Relaxed surfaces of MgZr4O9 (C2/m)

Miller indices refer to the conventional cell with roughly a = 32.8 Å, b = 3.5 Å, c = 6.0 Å, beta = 91.2°. A slab's termination, or an adsorbate's site, needn't be the most stable one. Unless it was free, the lattice is the bulk crystal's, which may come from another functional.

A (100) slab (2 Mg, 18 O and 8 Zr atoms), relaxed in r2SCAN with the first 10 atoms held:
28
Lattice="3.4234 0 0 0 5.9784 0 0 0 29.7686" pbc="T T F"
Zr 0 2.967 12.262
O 0 0.789 12.534
O 1.712 4.35 12.983
O 0 2.924 14.353
O 1.712 0.363 14.908
Zr 1.712 4.208 15.092
Zr 0 1.202 15.751
O 0 4.89 16.202
O 1.712 2.551 16.346
O 0 1.018 17.764
O 0 0.659 7.6
O 1.712 3.991 7.87
Zr 1.712 1.82 8.348
Zr 0 4.79 8.785
O 0 2.651 9.206
O 1.712 0.133 9.583
O 0 4.683 10.92
O 1.712 2.233 11.41
Zr 1.712 0.057 11.675
Mg 1.712 2.218 18.316
Mg 0 5.184 18.295
O 0 3.384 18.87
O 1.712 1.996 20.317
O 0 5.484 20.314
Zr 0 3.315 20.892
Zr 1.712 0.336 21.509
O 1.712 4.182 21.841
O 0 1.261 22.271

A (311) slab (8 Mg, 72 O and 32 Zr atoms), relaxed in r2SCAN:
112
Lattice="6.8892 0 0 2.2136 16.7949 0 0 0 25.625" pbc="T T F"
O 1.814 0.968 7.392
O 7.2 4.639 7.415
O 5.631 8.245 7.536
O 3.811 12.068 7.772
O 5.507 1.782 7.874
O 3.994 5.324 7.921
O 2.365 8.87 8.003
O 2.299 15.047 8.007
O 7.631 12.23 8.139
Mg 3.884 14.013 8.148
Zr 0.17 0.237 8.384
Zr 5.629 3.78 8.358
Zr 4.087 7.323 8.45
Zr 3.473 0.917 8.55
Zr 1.966 4.485 8.558
Zr 2.346 10.881 8.577
Zr 7.311 8.015 8.655
Mg 7.418 14.212 8.713
Zr 5.721 11.591 8.848
O 7.037 16.198 8.904
O 3.358 2.934 8.964
O 1.844 6.467 9.04
O 7.16 9.966 9.248
O 5.46 13.573 9.177
O 0.526 3.219 9.434
O 4.219 16.388 9.43
O 5.874 6.74 9.499
O 4.183 10.328 9.588
O 6.756 0.547 10.4
O 5.265 4.106 10.361
O 3.743 7.651 10.452
O 2.076 11.474 10.598
O 3.763 1.042 10.744
O 2.285 4.566 10.79
O 7.57 14.226 10.753
O 7.646 8.075 10.889
O 6.034 11.606 10.939
Zr 7.413 16.224 11.162
Zr 3.75 3.056 11.261
Zr 2.234 6.569 11.334
Zr 1.749 0.085 11.373
Zr 7.09 3.62 11.41
Zr 7.498 10.117 11.419
Mg 2.331 13.539 11.363
Mg 5.686 13.526 11.41
Zr 5.58 7.142 11.483
Zr 4.016 10.738 11.601
O 5.428 15.462 11.823
O 1.666 2.13 11.876
O 7.045 5.642 11.92
O 5.554 9.188 11.992
O 3.862 12.715 12.072
O 2.537 15.471 12.159
O 5.592 2.508 12.275
O 4.094 6.006 12.336
O 2.447 9.625 12.392
O 7.338 16.562 13.233
O 3.477 3.387 13.289
O 1.979 6.885 13.35
O 7.247 10.717 13.466
O 2.017 0.205 13.633
O 5.923 13.473 13.553
O 0.526 3.75 13.705
O 5.905 7.262 13.749
O 4.357 10.725 13.802
Zr 5.768 15.449 14.024
Zr 1.991 2.251 14.142
Zr 7.37 5.773 14.215
Mg 4.098 12.661 14.215
Zr 2.287 16.071 14.206
Zr 5.337 2.824 14.291
Zr 5.822 9.307 14.252
Mg 7.454 12.648 14.262
Zr 3.821 6.336 14.364
Zr 2.372 9.963 14.463
O 6.814 1.317 14.736
O 3.751 14.582 14.686
O 5.286 4.826 14.835
O 3.808 8.351 14.881
O 2.215 11.961 14.872
O 7.709 14.713 15.027
O 3.828 1.742 15.173
O 7.704 8.845 15.225
O 2.306 5.286 15.264
O 5.601 15.859 16.037
O 1.697 2.653 16.126
O 7.045 6.173 16.191
O 5.565 9.799 16.195
O 4.324 12.615 16.448
O 2.624 16.222 16.377
O 5.727 2.926 16.585
O 4.213 6.458 16.661
O 2.747 9.99 16.721
Zr 4.064 14.596 16.777
Mg 2.366 11.975 16.912
Zr 0.26 1.377 16.97
Zr 7.439 15.306 17.048
Zr 5.605 4.907 17.067
Zr 4.098 8.475 17.075
Zr 3.484 2.07 17.175
Zr 7.401 9.155 17.241
Zr 1.942 5.613 17.267
Mg 5.9 12.175 17.477
O 2.153 13.958 17.486
O 5.206 0.523 17.622
O 7.486 11.141 17.618
O 3.576 4.069 17.704
O 2.064 7.611 17.751
O 5.974 14.119 17.853
O 1.94 1.148 18.089
O 7.26 4.753 18.21
O 5.757 8.425 18.233

A (100) slab (2 Mg, 18 O and 8 Zr atoms), relaxed in r2SCAN:
28
Lattice="3.4234 0 0 0 5.9784 0 0 0 29.7762" pbc="T T F"
O 0 4.905 7.63
O 1.712 2.222 7.878
Zr 1.712 0.069 8.396
Zr 0 3.044 8.789
O 0 0.908 9.267
O 1.712 4.328 9.588
O 0 2.966 10.931
O 1.712 0.337 11.487
Zr 1.712 4.185 11.704
Zr 0 1.195 12.309
O 0 4.879 12.811
O 1.712 2.528 12.921
O 0 1.021 14.327
Mg 1.712 2.21 14.888
Mg 0 5.199 14.888
O 0 3.399 15.45
O 1.712 1.892 16.855
O 0 5.519 16.965
Zr 0 3.225 17.467
Zr 1.712 0.235 18.072
O 1.712 4.083 18.289
O 0 1.454 18.845
O 1.712 0.092 20.189
O 0 3.512 20.509
Zr 0 1.376 20.987
Zr 1.712 4.351 21.38
O 1.712 2.198 21.898
O 0 5.493 22.147

A (201) slab (4 Mg, 36 O and 16 Zr atoms), relaxed in r2SCAN with the first 21 atoms held:
56
Lattice="3.4234 0 0 1.7117 17.3494 0 0 0 26.4959" pbc="T T F"
Zr 1.712 7.019 11.145
O 1.712 16.697 11.256
Zr 1.712 10.896 11.596
O 3.423 3.221 11.777
Zr 1.712 14.736 11.984
O 3.423 6.237 12.186
Zr 3.423 1.281 12.345
O 3.423 10.338 12.587
O 3.423 14.195 12.976
O 1.712 7.973 13.061
Mg 3.423 4.389 13.248
O 1.712 0.804 13.435
O 1.712 11.932 13.52
O 1.712 15.788 13.909
Zr 3.423 7.497 14.151
O 3.423 2.54 14.31
Zr 3.423 11.391 14.512
O 3.423 5.557 14.719
Zr 3.423 15.231 14.9
O 3.423 9.43 15.24
Zr 1.712 1.758 15.351
O 1.712 5.453 7.495
Mg 3.423 1.781 7.928
O 1.712 9.331 7.918
O 1.712 13.229 8.304
O 0 0.001 8.648
Zr 3.423 5.348 8.552
Zr 3.423 9.212 8.946
O 3.423 3.304 8.968
Zr 3.423 13.042 9.327
O 3.423 7.231 9.58
Zr 3.423 16.915 9.846
O 3.423 11.076 9.923
O 1.712 5.23 10.106
O 3.423 14.93 10.299
Mg 1.712 3.328 10.441
O 1.712 9.045 10.543
O 1.712 1.328 10.764
O 1.712 12.899 10.927
O 3.423 13.26 15.499
O 1.712 7.454 15.658
O 3.423 17.065 15.889
O 1.712 11.25 16.131
Mg 1.712 5.528 16.236
O 1.712 3.513 16.321
O 1.712 15.059 16.495
O 3.423 1.507 16.822
Zr 1.712 9.178 16.782
Zr 1.712 13.054 17.146
O 3.423 5.345 17.413
Zr 1.712 16.903 17.518
O 3.423 9.115 17.811
Zr 3.423 3.452 17.93
O 3.423 12.979 18.151
O 3.423 16.786 18.525
O 1.712 3.203 18.952

A (601) slab (6 Mg, 54 O and 24 Zr atoms), relaxed in r2SCAN with the first 41 atoms held:
84
Lattice="3.4234 0 0 1.7117 24.4182 0 0 0 29.6703" pbc="T T F"
Zr 1.712 22.095 11.728
O 3.423 10.135 11.828
O 1.712 12.079 11.816
Zr 1.712 3.103 12.735
O 3.423 7.263 12.838
O 1.712 5.175 12.889
O 3.423 22.066 12.857
Zr 3.423 12.151 13.004
O 1.712 16.343 13.007
O 1.712 23.909 12.963
O 3.423 14.368 13.093
Zr 1.712 18.5 13.132
Mg 3.423 8.973 13.615
O 3.423 3.578 14.138
Zr 3.423 23.864 14.099
O 1.712 1.603 14.224
Zr 3.423 5.795 14.227
O 1.712 12.771 14.342
O 3.423 18.455 14.268
O 3.423 10.683 14.393
O 1.712 20.299 14.373
Zr 1.712 14.843 14.496
O 1.712 5.867 15.414
O 3.423 7.811 15.402
Zr 3.423 20.269 15.503
O 3.423 0.009 15.565
Mg 1.712 11.216 15.591
O 3.423 22.424 15.617
Zr 3.423 2.164 15.679
O 3.423 14.622 15.78
O 1.712 16.566 15.768
Zr 1.712 7.589 16.686
O 1.712 2.134 16.809
O 1.712 9.662 16.841
O 3.423 11.75 16.789
O 3.423 3.978 16.914
Zr 3.423 16.638 16.955
O 3.423 18.855 17.044
O 1.712 20.83 16.958
Zr 1.712 22.987 17.083
Mg 3.423 13.46 17.567
O 1.879 22.74 7.834
O 1.635 7.562 7.99
Zr 3.591 23.143 8.783
O 1.935 0.735 8.97
Zr 3.34 7.838 8.984
O 1.769 19.003 9.209
O 3.382 10.036 9.254
O 1.17 3.252 9.361
Mg 2.925 4.279 9.707
Zr 3.484 19.424 10.131
Zr 0.311 1.417 10.202
O 3.275 6.137 10.168
O 3.531 21.477 10.216
O 1.883 23.591 10.343
O 1.656 8.316 10.516
Zr 1.682 10.268 10.519
O 1.72 15.392 10.578
O 1.828 1.375 11.509
O 3.406 3.303 11.513
Mg 1.612 6.633 11.512
Zr 3.434 15.803 11.519
O 3.45 17.879 11.617
O 1.755 19.933 11.698
Zr 1.712 3.933 18.012
O 1.712 6.051 18.129
O 3.423 0.353 18.194
O 3.423 8.104 18.199
Zr 3.423 10.248 18.186
O 3.423 22.887 18.325
O 1.712 17.208 18.356
Zr 1.712 19.396 18.465
O 3.423 15.053 18.635
O 1.712 10.931 19.109
Zr 1.712 0.376 19.369
O 1.712 2.41 19.439
Mg 1.712 15.644 19.452
O 3.423 19.638 19.495
O 3.423 4.46 19.616
Zr 3.423 6.555 19.65
O 1.711 6.964 20.603
O 3.423 0.722 20.723
Zr 3.423 2.803 20.998
O 1.711 3.114 21.972
